Relaxed structures from a DFT study of Cu on Ga's site in GaAlAs2 (P-4m2)

They can include metastable forms and reference structures, such as a clean host or a free molecule. Learned potentials proposed many of the starting structures, and made any amorphous part.

A periodic cell (Al12As24CuGa11, charge -2), relaxed in r2SCAN:
48
Lattice="-4.0142 -8.0284 -5.6691 4.0142 -8.0284 5.6691 -8.0284 4.0142 5.6691" pbc="T T T"
Al -2.058 -10.062 -2.86
Al -5.963 -5.999 -2.871
Al -2.057 -5.99 -2.858
As -2.008 -8.025 -1.457
As -1.995 -12.059 -1.429
As -6.017 -8.024 -1.448
As -6.016 -4.008 -1.423
As -1.988 -4.002 -1.42
Ga -8.072 -4.007 -0.054
Ga -4.007 -8.028 -0.02
Ga -0.02 -8.031 -0.006
Cu -12.034 -4.016 -0.005
Ga -4.001 -3.992 -0.008
Ga -0.011 -12.093 0.056
Ga 0 -3.963 0.054
As 0.01 -14.122 1.377
As -4.015 -10.034 1.406
As 0.005 -10.037 1.412
As -8.04 -6.014 1.411
As -4.017 -6.018 1.414
As 0 -6.023 1.409
As -8.037 -2.014 1.423
As -4.004 -1.99 1.42
As 0.004 -1.939 1.381
Al -2.004 -10.034 2.826
Al -6.035 -6.031 2.828
Al -2.004 -6.031 2.831
Al -6.019 -1.992 2.827
Al -1.953 -2.02 2.805
Al -6.007 -10.086 2.859
Al 1.994 -9.988 2.866
Al 1.989 -6.08 2.866
As -6.042 -8.037 4.242
As -2.023 -8.033 4.248
As -6.028 -4.013 4.237
As -2.016 -4.02 4.243
As -6.027 0.01 4.246
As -6.087 -12.043 4.28
As 2.086 -8.036 4.286
Ga 0.051 -8.026 5.609
Ga -4.035 -8.029 5.672
Ga -4.018 -4.02 5.683
Ga 0.01 -4.035 5.662
Ga -4.007 -0.003 5.662
As -4.015 -6.026 7.106
As 0.012 -6.04 7.087
As -4.017 -2.008 7.103
Al -1.982 -5.973 8.526

A periodic cell (Al12As24CuGa11), relaxed in r2SCAN:
48
Lattice="-4.0142 -8.0284 -5.6691 4.0142 -8.0284 5.6691 -8.0284 4.0142 5.6691" pbc="T T T"
Al -2.014 -10.036 -2.842
Al -6.016 -6.031 -2.847
As -2.013 -12.074 -1.442
As -6.038 -8.027 -1.408
As -2.005 -8.027 -1.42
As -6.01 -4.007 -1.429
As -2.008 -3.987 -1.43
Ga -8.053 -4.018 -0.059
Ga -8.036 -8.028 0.015
Ga -4.017 -8.025 -0.011
Ga -4.01 -3.999 -0.006
As -0.001 -14.142 1.434
As 0.006 -10.066 1.405
As -4.015 -10.042 1.401
As -8.034 -6.009 1.42
As -4.022 -6.019 1.413
As -0.002 -6.001 1.403
As -8.024 -2.012 1.415
As -4.014 -1.987 1.416
As 0 -1.909 1.438
Al -6.007 -10.091 2.826
Al -2.007 -10.044 2.807
Al 1.995 -6.076 2.827
Al -6.031 -6.026 2.822
Al -2.011 -6.023 2.812
Al -10.036 -2.008 2.82
Al -6.02 -1.994 2.821
Al -1.999 -1.995 2.826
As -6.02 -8.052 4.23
As -2.013 -8.033 4.229
As -6.017 -4.013 4.237
As -2.005 -4.024 4.232
As -6.018 0.023 4.245
As -6.086 -12.04 4.303
As 2.069 -8.031 4.301
Ga -8.029 -8.109 5.639
Ga 0.026 -8.026 5.607
Ga -8.026 -4.016 5.643
Ga -4.015 -8.036 5.652
Ga -4.006 -4.017 5.658
Ga 0.004 -4.028 5.651
Ga -8.024 0.077 5.654
As -4.01 -6.026 7.087
As -0.002 -6.031 7.082
As -4.016 -2.023 7.096
Al -6.021 -5.977 8.494
Al -1.994 -5.974 8.499
Cu -4.011 -4.018 11.318

A periodic cell (Al12As24CuGa11, atomic moments summing to 1.2 μB), relaxed in r2SCAN:
48
Lattice="-4.0142 -8.0284 -5.6691 4.0142 -8.0284 5.6691 -8.0284 4.0142 5.6691" pbc="T T T"
Al -6.009 -6.036 -2.876
As -2.02 -12.04 -1.427
As -6.019 -8.036 -1.437
As -2.013 -8.035 -1.436
As -5.99 -4.022 -1.449
As -2.001 -4.019 -1.444
Ga -0.011 -12.048 -0.003
Ga -8.017 -8.039 0.006
Ga -4.016 -8.032 -0.007
Ga -7.997 -4.021 -0.03
Ga -3.999 -4.015 -0.016
As 0.003 -14.101 1.365
As -4.031 -10.039 1.429
As -0.001 -10.029 1.435
As -8.012 -6.025 1.415
As -4.013 -6.023 1.41
As 0.004 -6.027 1.423
As -8.012 -2.012 1.416
As -4.015 -2.001 1.398
As 0.011 -1.972 1.359
Al -2.018 -10.031 2.83
Al -10.047 -6.02 2.795
Al -6.014 -6.023 2.831
Al -2.011 -6.018 2.824
Al -10.045 -2.02 2.794
Al -6.008 -2.011 2.824
Al -1.989 -1.998 2.789
Al -6.026 -10.063 2.879
Al 2.003 -9.997 2.867
Al 1.999 -6.049 2.864
As -2.043 -8.021 4.243
As -6.014 -4.015 4.243
As -2.008 -4.005 4.228
As -6.005 -0.008 4.244
As -6.038 -12.043 4.343
As -6.026 -8.024 4.256
As 2.029 -8.02 4.336
Ga -0.025 -8.02 5.636
Ga -8.03 -4.017 5.648
Ga -4.028 -8.017 5.687
Ga -4.008 -4.009 5.674
Ga -0.011 -4.009 5.666
Ga -8.019 0.003 5.652
As -4.015 -6.005 7.115
As -0.021 -6.015 7.093
As -4.013 -2.018 7.116
Al -2.011 -5.993 8.542
Cu -4.015 -4.02 11.3

A periodic cell (Al12As24CuGa11, charge +2), relaxed in r2SCAN:
48
Lattice="-4.0142 -8.0284 -5.6691 4.0142 -8.0284 5.6691 -8.0284 4.0142 5.6691" pbc="T T T"
Al -6.029 -6.06 -2.898
As -5.97 -4.034 -1.464
As -2 -4.039 -1.456
As -2.038 -12.019 -1.409
As -6.013 -8.049 -1.444
As -2.02 -8.045 -1.432
Ga -0.018 -11.998 -0.025
Ga -8.005 -8.046 0.003
Ga -4.02 -8.033 -0.012
Ga -7.955 -4.044 -0.034
Ga -3.99 -4.037 -0.036
As -0.009 -14.084 1.326
As 0.009 -1.997 1.317
As -7.997 -6.038 1.42
As -4.008 -6.028 1.408
As 0.013 -6.042 1.441
As -8 -2.02 1.411
As -4.02 -2.017 1.38
As -4.04 -10.035 1.453
As -0.004 -10.006 1.466
Al -2.027 -10.023 2.839
Al -10.043 -6.008 2.765
Al -6 -6.017 2.827
Al -2.013 -6.008 2.815
Al -10.037 -2.053 2.76
Al -6 -2.027 2.813
Al -1.999 -1.995 2.758
Al -6.034 -10.036 2.901
Al 2.011 -10.003 2.877
Al 2.009 -6.022 2.871
As -6.009 -4.017 4.25
As -2.005 -3.996 4.223
As -5.99 -0.026 4.249
As -6.018 -8.005 4.286
As -2.061 -8.006 4.254
As -6.022 -12.037 4.396
As 2.012 -8.003 4.399
Ga -0.07 -8.024 5.645
Ga -8.024 -4.018 5.631
Ga -8.014 -0.043 5.617
Ga -4.029 -8.007 5.707
Ga -4.004 -3.992 5.665
Ga -0.031 -3.989 5.672
As -4.016 -5.98 7.13
As -0.045 -6 7.104
As -4.005 -2.022 7.135
Al -2.032 -6.007 8.557
Cu -4.009 -4.023 11.289

A periodic cell (Al12As24CuGa11, charge +2, atomic moments summing to 1.2 μB), relaxed in r2SCAN:
48
Lattice="-4.0142 -8.0284 -5.6691 4.0142 -8.0284 5.6691 -8.0284 4.0142 5.6691" pbc="T T T"
Cu -4.01 -8.03 -5.645
Al -6.028 -6.027 -2.847
As -2.01 -12.04 -1.403
As -6.015 -8.033 -1.42
As -2.011 -8.036 -1.414
As -6.035 -4.011 -1.417
As -2.023 -4.014 -1.428
Ga -4.014 -8.032 -0.004
Ga -8.049 -4.028 0.004
Ga -4.021 -4.021 -0.009
As -0.02 -14.086 1.393
As -4.028 -10.039 1.439
As 0.008 -10.025 1.45
As -8.027 -6.036 1.425
As -4.013 -6.024 1.419
As 0.009 -6.021 1.428
As -8.029 -2.004 1.422
As -4.011 -2.008 1.418
As 0.007 -1.978 1.383
Al -6.043 -10.041 2.842
Al -2.013 -10.037 2.827
Al -10.042 -6.021 2.812
Al -6.014 -6.022 2.821
Al -2.003 -6.014 2.817
Al -10.045 -2.028 2.805
Al -6.018 -2.021 2.815
Al -1.998 -2.001 2.807
As -1.995 -8.021 4.241
As -6.018 -4.017 4.244
As -1.996 -4.011 4.238
As -6.019 -0.006 4.24
As -6.096 -12.05 4.302
As -6.013 -8.027 4.254
As 2.072 -8.011 4.299
Ga -8.02 -4.016 5.64
Ga -4.005 -4.006 5.646
Ga -8.028 -0.002 5.629
Ga -4.013 -0.005 5.65
Ga -8.017 -8.028 5.65
Ga -3.999 -8.03 5.657
Ga 0.018 -8.029 5.671
Ga -0.006 -4.004 5.664
As -4.009 -6.012 7.077
As -0.011 -6.007 7.098
As -4.012 -2.011 7.086
Al -5.993 -6.014 8.501
Al -2.026 -6.02 8.499
Al -6.007 -1.995 8.495

A periodic cell (Al12As24CuGa11, charge -1, atomic moments summing to 0.7 μB), relaxed in r2SCAN:
48
Lattice="-4.0142 -8.0284 -5.6691 4.0142 -8.0284 5.6691 -8.0284 4.0142 5.6691" pbc="T T T"
Al -2.027 -10.044 -2.845
Al -5.998 -6.02 -2.849
Al -2.022 -6.012 -2.847
As -2.011 -12.065 -1.438
As -6.027 -8.027 -1.42
As -2.003 -8.027 -1.43
As -6.012 -4.009 -1.427
As -2.004 -3.995 -1.428
Ga -8.057 -4.012 -0.051
Ga -0.011 -12.117 0.004
Ga -8.03 -8.031 0.009
Ga -4.011 -8.027 -0.008
Ga -4.008 -3.997 -0.002
Ga 0.001 -3.942 0.009
As 0.003 -14.137 1.418
As 0.006 -10.06 1.408
As -4.014 -10.037 1.407
As -8.034 -6.011 1.416
As -4.019 -6.018 1.418
As -0.002 -6.002 1.405
As -8.027 -2.012 1.416
As -4.011 -1.99 1.42
As 0.002 -1.921 1.422
Al -6.006 -10.085 2.844
Al -2.004 -10.038 2.82
Al 2.002 -9.991 2.845
Al 1.993 -6.074 2.844
Al -6.032 -6.028 2.83
Al -2.007 -6.026 2.826
Al -6.02 -1.995 2.828
Al -1.984 -2.006 2.825
As -6.031 -8.045 4.237
As -2.015 -8.033 4.24
As -6.021 -4.013 4.24
As -2.012 -4.021 4.239
As -6.02 0.017 4.244
As -6.078 -12.04 4.288
As 2.067 -8.03 4.289
Ga 0.035 -8.025 5.618
Ga -4.024 -8.03 5.664
Ga -8.033 -4.016 5.659
Ga -4.013 -4.019 5.676
Ga 0.003 -4.028 5.662
As -4.011 -6.026 7.098
As 0.005 -6.032 7.085
As -4.015 -2.015 7.1
Al -1.987 -5.974 8.514
Cu -4.009 -4.018 11.32

A periodic cell (Al12As24CuGa11, charge +1, atomic moments summing to 0.6 μB), relaxed in r2SCAN:
48
Lattice="-4.0142 -8.0284 -5.6691 4.0142 -8.0284 5.6691 -8.0284 4.0142 5.6691" pbc="T T T"
Al -6.012 -6.045 -2.884
As -5.983 -4.02 -1.457
As -2.001 -4.01 -1.455
As -2.016 -12.051 -1.435
As -6.015 -8.039 -1.436
As -2.006 -8.037 -1.436
Ga -8.013 -8.035 -0.005
Ga -4.01 -8.032 -0.018
Ga -7.99 -4.025 -0.047
Ga -3.994 -4.019 -0.03
As 0.009 -14.115 1.371
As -4.027 -10.044 1.419
As 0.004 -10.037 1.423
As -8.005 -6.024 1.41
As -4.009 -6.024 1.401
As 0.007 -6.021 1.407
As -8.003 -2.011 1.407
As -4.008 -2.001 1.387
As 0.023 -1.96 1.363
Al -2.014 -10.034 2.81
Al 2.003 -6.05 2.833
Al -10.03 -6.018 2.788
Al -6.007 -6.022 2.815
Al -2.006 -6.016 2.803
Al -10.029 -2.028 2.784
Al -6 -2.012 2.808
Al -1.987 -1.992 2.777
Al -6.024 -10.063 2.857
As -6.017 -8.029 4.248
As -2.034 -8.021 4.229
As -6.008 -4.016 4.234
As -1.995 -4.008 4.215
As -5.998 -0.003 4.236
As -6.041 -12.044 4.347
As 2.04 -8.018 4.328
Ga -8.031 -8.047 5.636
Ga -0.021 -8.025 5.612
Ga -8.022 -4.018 5.627
Ga -3.998 -4.006 5.648
Ga -8.016 0.015 5.619
Ga -4.017 -8.023 5.664
Ga -0.004 -4.012 5.651
As -4.006 -6.004 7.096
As -0.015 -6.018 7.083
As -4.007 -2.023 7.102
Al -6.016 -5.982 8.503
Al -2.008 -5.994 8.518
Cu -4.017 -4.023 11.286

A periodic cell (Al12As24CuGa11, charge +1, atomic moments summing to 1.8 μB), relaxed in r2SCAN:
48
Lattice="-4.0142 -8.0284 -5.6691 4.0142 -8.0284 5.6691 -8.0284 4.0142 5.6691" pbc="T T T"
Cu -4.009 -8.031 -5.641
Al -6.019 -6.024 -2.855
As -2.011 -12.036 -1.415
As -6.013 -8.032 -1.439
As -2.012 -8.036 -1.432
As -6.037 -4.013 -1.429
As -2.017 -4.019 -1.433
Ga -4.013 -8.03 -0.009
Ga -8.054 -4.026 0.004
Ga -4.021 -4.021 -0.011
As -0.015 -14.074 1.371
As -4.025 -10.037 1.428
As 0.009 -10.024 1.438
As -8.028 -6.037 1.412
As -4.012 -6.024 1.413
As 0.01 -6.03 1.424
As -8.032 -2.005 1.413
As -4.011 -2.011 1.411
As 0.005 -1.992 1.364
Al -6.04 -10.039 2.842
Al -2.01 -10.036 2.827
Al -10.049 -6.024 2.804
Al -6.016 -6.023 2.82
Al -2.002 -6.017 2.821
Al -10.052 -2.021 2.803
Al -6.019 -2.02 2.814
Al -1.992 -2.006 2.802
As -6.016 -8.024 4.243
As -1.996 -8.024 4.235
As -6.019 -4.018 4.233
As -2 -4.01 4.231
As -6.021 -0.01 4.229
As -6.092 -12.047 4.283
As 2.071 -8.016 4.287
Ga -8.023 -4.017 5.643
Ga -8.024 -0.013 5.646
Ga -4.013 -0.007 5.644
Ga -8.021 -8.022 5.657
Ga -4.004 -8.029 5.659
Ga 0.019 -8.029 5.675
Ga -4.009 -4.008 5.651
Ga -0.007 -4.006 5.664
As -4.011 -6.014 7.073
As -0.01 -6.008 7.093
As -4.012 -2.008 7.078
Al -5.996 -6.016 8.508
Al -2.027 -6.021 8.505
Al -6.004 -1.998 8.503

A periodic cell (Al24As48CuGa23, atomic moments summing to 1.2 μB), relaxed in r2SCAN:
96
Lattice="8.0284 0 -11.3381 4.0142 12.0426 -5.6691 8.0284 4.0142 11.3381" pbc="T T T"
Al 10.068 10.06 -14.218
As 10.051 8.04 -12.785
As 14.043 12.045 -12.777
As 10.042 12.053 -12.779
Ga 12.043 8.03 -11.35
Ga 12.041 12.044 -11.35
As 7.98 1.977 -9.972
As 8.029 6.041 -9.928
As 12.038 6.021 -9.926
As 8.046 10.037 -9.931
As 12.053 10.038 -9.925
As 16.075 14.058 -9.907
Al 6.032 2.032 -8.519
Al 9.984 1.997 -8.546
Al 6.025 6.022 -8.504
Al 10.031 6.016 -8.513
Al 6.045 10.037 -8.504
Al 10.048 10.028 -8.513
Al 14.055 10.034 -8.507
Al 14.06 14.05 -8.506
As 6.009 4.016 -7.081
As 10.022 4.005 -7.104
As 6.029 8.021 -7.092
As 10.04 8.023 -7.093
As 14.048 8.027 -7.092
As 5.974 11.994 -7.069
As 10.034 12.036 -7.101
As 14.055 12.043 -7.092
Ga 8.023 4.01 -5.677
Ga 12.034 4.006 -5.677
Ga 8.032 8.026 -5.675
Ga 12.044 8.026 -5.67
Ga 8.007 12.028 -5.69
Ga 12.039 12.046 -5.679
Ga 16.067 12.048 -5.673
Ga 4.03 8.03 -5.649
As 8.033 10.034 -4.25
As 12.043 10.042 -4.252
As 4.036 10.069 -4.322
As 16.064 14.061 -4.253
As 4.002 1.995 -4.236
As 8.033 2.007 -4.248
As 4.016 6.007 -4.235
As 8.03 6.019 -4.249
As 12.045 6.017 -4.245
As 16.057 10.04 -4.245
As 12.037 14.052 -4.248
Al 6.008 10.035 -2.862
Al 6.02 2.003 -2.839
Al 2.005 6.014 -2.831
Al 6.025 6.011 -2.834
Al 10.036 6.02 -2.839
Al 14.054 6.014 -2.813
Al 10.037 10.034 -2.84
Al 14.045 10.041 -2.838
Al 14.052 14.057 -2.842
As 1.985 4.001 -1.413
As 6.015 4.007 -1.417
As 10.038 4.017 -1.422
As 14.103 4.026 -1.373
As 6.02 8.029 -1.431
As 10.032 8.029 -1.425
As 14.042 8.04 -1.423
As 10.034 12.043 -1.426
As 14.052 12.05 -1.428
Cu 0.028 0.026 0.012
Ga 3.997 4.003 -0.004
Ga 8.026 4.016 -0.001
Ga 12.065 4.03 -0.006
Ga 8.024 8.03 -0.008
Ga 12.034 8.034 -0.003
Ga 16.032 8.026 0.023
Ga 8.026 12.049 -0.009
Ga 12.043 12.048 -0.002
Ga 16.064 12.06 -0.019
As 3.99 1.993 1.412
As 8.022 6.026 1.422
As 12.036 6.033 1.426
As 8.033 10.043 1.417
As 12.046 10.043 1.423
As 12.058 14.051 1.425
Al 6.006 2.003 2.823
Al 6.012 6.019 2.83
Al 10.03 6.028 2.834
Al 10.038 10.043 2.836
Al 10.068 14.069 2.862
As 6.014 4.01 4.241
As 10.034 4.019 4.245
As 10.03 8.034 4.252
As 10.052 12.045 4.255
Ga 8.024 4.012 5.669
Ga 12.048 4.015 5.659
Ga 8.023 8.028 5.673
Ga 12.029 8.026 5.679
As 8.023 6.019 7.094
Al 10.012 5.988 8.534

A periodic cell (Al24As48CuGa23, charge +1, atomic moments summing to 0.6 μB), relaxed in r2SCAN:
96
Lattice="8.0284 0 -11.3381 4.0142 12.0426 -5.6691 8.0284 4.0142 11.3381" pbc="T T T"
As 10.062 8.05 -12.804
As 14.045 12.049 -12.78
As 10.047 12.058 -12.788
Ga 12.044 8.036 -11.358
Ga 12.041 12.044 -11.353
As 7.986 1.961 -9.991
As 8.033 6.038 -9.941
As 12.039 6.023 -9.937
As 8.053 10.035 -9.941
As 12.052 10.038 -9.933
As 16.074 14.056 -9.91
Al 9.99 1.997 -8.553
Al 10.032 6.016 -8.522
Al 6.039 10.022 -8.513
Al 10.048 10.026 -8.513
Al 14.054 10.032 -8.511
Al 14.058 14.047 -8.51
As 6.008 4.009 -7.086
As 10.02 4.004 -7.113
As 6.038 8.005 -7.101
As 10.041 8.02 -7.101
As 14.047 8.024 -7.098
As 5.987 11.969 -7.054
As 10.038 12.034 -7.102
As 14.053 12.038 -7.097
Ga 8.022 4.008 -5.683
Ga 12.035 4.001 -5.685
Ga 4.03 8.022 -5.673
Ga 8.037 8.021 -5.68
Ga 12.042 8.025 -5.676
Ga 8.02 12.026 -5.681
Ga 12.044 12.046 -5.678
Ga 16.064 12.047 -5.683
As 8.028 2.005 -4.254
As 8.03 6.015 -4.257
As 12.038 6.012 -4.257
As 8.05 10.026 -4.253
As 12.047 10.038 -4.258
As 16.054 10.035 -4.253
As 4.066 10.054 -4.338
As 12.039 14.052 -4.255
As 16.062 14.059 -4.268
As 3.994 1.98 -4.228
As 4.016 6 -4.24
Al 6.031 10.043 -2.862
Al 14.05 14.057 -2.851
Al 18.088 14.099 -2.902
Al 6.018 2.004 -2.837
Al 6.027 6.016 -2.842
Al 10.034 6.019 -2.846
Al 14.037 6.017 -2.822
Al 10.049 10.034 -2.839
Al 14.044 10.043 -2.846
Al 18.055 10.038 -2.845
As 1.986 4.003 -1.414
As 6.015 4.009 -1.424
As 10.03 4.015 -1.431
As 14.101 4.025 -1.374
As 6.022 8.029 -1.438
As 10.034 8.027 -1.432
As 14.04 8.036 -1.428
As 10.034 12.044 -1.431
As 14.051 12.048 -1.435
Cu 0.016 0.018 -0.006
Ga 4.003 4.008 -0.012
Ga 8.025 4.019 -0.004
Ga 12.048 4.037 -0.018
Ga 8.029 8.035 -0.017
Ga 12.028 8.037 -0.01
Ga 16.024 8.033 0.011
Ga 8.031 12.048 -0.011
Ga 12.039 12.045 -0.009
Ga 16.06 12.067 -0.036
As 3.997 1.995 1.406
As 8.022 6.029 1.411
As 12.033 6.031 1.414
As 8.03 10.042 1.411
As 12.043 10.04 1.416
As 12.057 14.048 1.418
Al 6.012 2.005 2.82
Al 6.014 6.02 2.823
Al 10.025 6.028 2.827
Al 14.048 6.049 2.808
Al 10.033 10.037 2.828
Al 14.049 10.028 2.82
Al 10.066 14.068 2.858
As 6.016 4.011 4.235
As 10.036 4.017 4.234
As 10.028 8.027 4.248
As 10.051 12.037 4.249
Ga 8.023 4.009 5.661
Ga 12.038 4.015 5.653
Ga 8.015 8.028 5.668
Ga 12.016 8.021 5.677
As 8.014 6.011 7.09
Al 9.984 5.994 8.54

A periodic cell (Al24As48CuGa23, charge -2), relaxed in r2SCAN:
96
Lattice="8.0284 0 -11.3381 4.0142 12.0426 -5.6691 8.0284 4.0142 11.3381" pbc="T T T"
Al 10.094 10.021 -14.206
As 10.027 8.028 -12.76
As 10.038 12.043 -12.789
As 14.042 12.043 -12.782
Ga 12.036 12.044 -11.361
Cu 8.028 0.002 -11.337
Ga 8.028 3.968 -11.275
Ga 8.034 8.03 -11.33
Ga 12.04 8.023 -11.348
Ga 8.055 12.045 -11.342
As 8.027 1.939 -9.958
As 8.023 6.03 -9.913
As 12.037 6.018 -9.912
As 8.03 10.038 -9.922
As 12.049 10.036 -9.924
As 16.057 14.043 -9.922
Al 6.079 2.026 -8.534
Al 9.978 2.021 -8.536
Al 6.027 6.043 -8.487
Al 10.024 6.027 -8.498
Al 14.051 10.038 -8.5
Al 6.038 10.096 -8.473
Al 10.037 10.051 -8.512
As 6.015 4.024 -7.092
As 10.04 4.016 -7.09
As 10.026 8.044 -7.095
As 14.052 8.029 -7.083
As 6.001 8.053 -7.088
As 10.042 12.047 -7.083
As 14.07 12.051 -7.087
As 5.95 12.043 -7.047
Ga 4.023 4.017 -5.662
Ga 8.025 4.024 -5.677
Ga 12.032 4.023 -5.658
Ga 8.007 8.047 -5.672
Ga 12.029 8.029 -5.671
Ga 7.973 12.043 -5.723
Ga 12.052 12.045 -5.677
Ga 16.086 12.055 -5.659
Ga 4.015 8.078 -5.607
As 4.012 2.01 -4.252
As 8.029 2.009 -4.257
As 4.015 10.106 -4.291
As 4.008 6.015 -4.244
As 8.017 6.031 -4.247
As 12.045 6.035 -4.241
As 8.016 10.049 -4.247
As 12.041 10.039 -4.244
As 16.058 10.036 -4.238
As 12.043 14.049 -4.244
As 16.071 14.066 -4.246
Al 5.965 10.025 -2.868
Al 2.023 1.95 -2.801
Al 6.02 2 -2.842
Al 10.035 2.018 -2.84
Al 2.013 6.007 -2.817
Al 6.009 6.019 -2.828
Al 10.028 6.019 -2.837
Al 14.039 5.971 -2.796
Al 10.021 10.037 -2.838
Al 14.049 10.024 -2.82
Al 14.065 14.052 -2.838
As 1.985 3.997 -1.419
As 6.005 4.006 -1.419
As 10.026 4.017 -1.414
As 14.119 4.016 -1.379
As 6.029 8.032 -1.419
As 10.041 8.027 -1.417
As 14.066 8.018 -1.414
As 10.036 12.048 -1.421
As 14.049 12.045 -1.418
Ga 12.094 4.018 -0.053
Ga 3.988 3.999 0.002
Ga 8.016 4.012 -0.006
Ga 8.028 8.021 0.004
Ga 12.06 8.02 0.007
Ga 8.009 12.047 -0.016
Ga 12.042 12.057 0.016
As 4.001 1.993 1.423
As 8.035 6.015 1.433
As 12.059 6.01 1.422
As 8.029 10.038 1.422
As 12.046 10.038 1.429
As 12.043 14.055 1.446
Al 6.007 2.013 2.829
Al 6.018 6.019 2.839
Al 10.057 6.021 2.835
Al 10.038 10.053 2.845
Al 10.021 14.107 2.866
As 10.037 8.033 4.249
As 10.055 12.06 4.25
As 6.022 4.016 4.259
As 10.045 4.015 4.253
Ga 8.037 4.014 5.688
Ga 8.036 8.016 5.689
As 8.029 6.016 7.115

A periodic cell (Al24As48CuGa23, charge -1, atomic moments summing to 0.6 μB), relaxed in r2SCAN:
96
Lattice="8.0284 0 -11.3381 4.0142 12.0426 -5.6691 8.0284 4.0142 11.3381" pbc="T T T"
Al 10.076 10.051 -14.21
As 10.041 8.032 -12.779
As 10.033 12.044 -12.771
As 14.048 12.043 -12.768
Ga 12.042 8.029 -11.35
Ga 12.038 12.043 -11.351
Ga 8.019 3.95 -11.312
Ga 8.034 12.041 -11.342
As 8.004 1.932 -9.922
As 8.025 6.004 -9.929
As 12.039 6.019 -9.925
As 8.035 10.024 -9.933
As 12.05 10.036 -9.923
As 16.057 14.047 -9.923
Al 6.039 2.022 -8.509
Al 9.995 2.005 -8.531
Al 6.023 6.031 -8.504
Al 10.029 6.021 -8.511
Al 10.037 10.047 -8.516
Al 14.055 10.038 -8.504
Al 6.036 10.068 -8.504
As 6.013 4.027 -7.087
As 10.029 4.01 -7.103
As 6.022 8.042 -7.102
As 10.028 8.038 -7.106
As 14.051 8.027 -7.093
As 10.043 12.043 -7.085
As 14.069 12.049 -7.094
As 5.965 12.005 -7.047
Ga 4.009 4.025 -5.663
Ga 8.025 4.015 -5.674
Ga 12.027 4.018 -5.67
Ga 8.022 8.039 -5.675
Ga 12.032 8.029 -5.682
Ga 4.027 8.093 -5.652
Ga 7.994 12.031 -5.705
Ga 12.055 12.043 -5.68
Ga 16.082 12.053 -5.667
As 8.025 2.005 -4.251
As 4.013 6.044 -4.253
As 8.018 6.026 -4.253
As 12.029 6.032 -4.258
As 12.047 10.035 -4.253
As 4.052 10.119 -4.275
As 12.046 14.05 -4.254
As 16.072 14.069 -4.26
As 4.001 2.009 -4.246
As 8.038 10.04 -4.246
As 16.058 10.034 -4.249
Al 1.994 1.95 -2.807
Al 6.013 1.999 -2.84
Al 10.035 2.016 -2.841
Al 2.009 6.01 -2.834
Al 6.015 6.021 -2.833
Al 10.024 6.02 -2.841
Al 14.025 5.985 -2.829
Al 6.013 10.032 -2.847
Al 10.04 10.032 -2.838
Al 14.052 10.025 -2.832
Al 14.064 14.054 -2.847
As 1.992 3.992 -1.427
As 6.003 4.007 -1.425
As 10.023 4.019 -1.422
As 14.108 4.033 -1.396
As 6.03 8.028 -1.419
As 10.04 8.026 -1.422
As 14.053 8.014 -1.425
As 10.037 12.045 -1.428
As 14.05 12.044 -1.431
Ga 12.079 4.025 -0.055
Ga 3.994 3.996 0
Ga 8.016 4.015 -0.009
Cu 16.049 4.036 -0.015
Ga 8.034 8.024 0.003
Ga 12.049 8.021 0.001
Ga 8.022 12.047 -0.011
Ga 16.062 12.033 -0.014
Ga 12.042 12.051 0.001
As 4.007 1.988 1.419
As 8.032 6.017 1.425
As 12.05 6.012 1.415
As 8.033 10.039 1.421
As 12.043 10.037 1.419
As 12.043 14.052 1.426
Al 6.016 2.01 2.825
Al 6.017 6.019 2.831
Al 10.049 6.021 2.829
Al 10.04 10.051 2.841
Al 10.03 14.107 2.85
As 6.015 4.015 4.249
As 10.04 4.015 4.244
As 10.034 8.032 4.245
As 10.052 12.067 4.242
Ga 8.03 4.014 5.671
Ga 8.03 8.018 5.676
As 8.021 6.014 7.1

A periodic cell (Al12As24CuGa11, charge +2), relaxed in HSE06:
48
Lattice="-4.0142 -8.0284 -5.6691 4.0142 -8.0284 5.6691 -8.0284 4.0142 5.6691" pbc="T T T"
Al -6.033 -6.067 -2.902
As -5.956 -4.04 -1.47
As -2.005 -4.036 -1.464
As -2.038 -12.026 -1.414
As -6.018 -8.047 -1.44
As -2.022 -8.045 -1.431
Ga -8.011 -8.042 0.005
Ga -4.024 -8.036 -0.011
Ga -7.934 -4.044 -0.025
Ga -3.986 -4.037 -0.029
As -0.006 -14.07 1.324
As 0.01 -2.019 1.317
As -7.999 -6.039 1.425
As -4.01 -6.031 1.408
As 0.012 -6.037 1.448
As -7.997 -2.019 1.41
As -4.019 -2.018 1.388
As -4.044 -10.036 1.458
As -0.001 -9.997 1.47
Al -2.028 -10.027 2.838
Al -10.042 -6.007 2.768
Al -6 -6.017 2.828
Al -2.017 -6.008 2.817
Al -10.031 -2.056 2.759
Al -6 -2.03 2.816
Al -1.999 -1.987 2.761
Al -6.037 -10.042 2.903
Al 2.018 -9.999 2.875
Al 2.015 -6.025 2.867
As -2.003 -3.994 4.218
As -5.989 -0.026 4.241
As -6.022 -8.008 4.277
As -2.065 -8.009 4.251
As -6.005 -4.019 4.252
As -6.001 -12.038 4.412
As 1.992 -8.001 4.408
Ga -8.045 -7.972 5.635
Ga -8.023 -4.009 5.628
Ga -8.014 -0.05 5.599
Ga -4.034 -8.011 5.701
Ga -0.084 -8.024 5.657
Ga -3.999 -3.992 5.665
Ga -0.031 -3.982 5.669
As -4.014 -5.985 7.126
As -0.051 -5.991 7.104
As -4.003 -2.02 7.133
Al -2.038 -6.002 8.562
Cu -4.013 -4.027 11.281
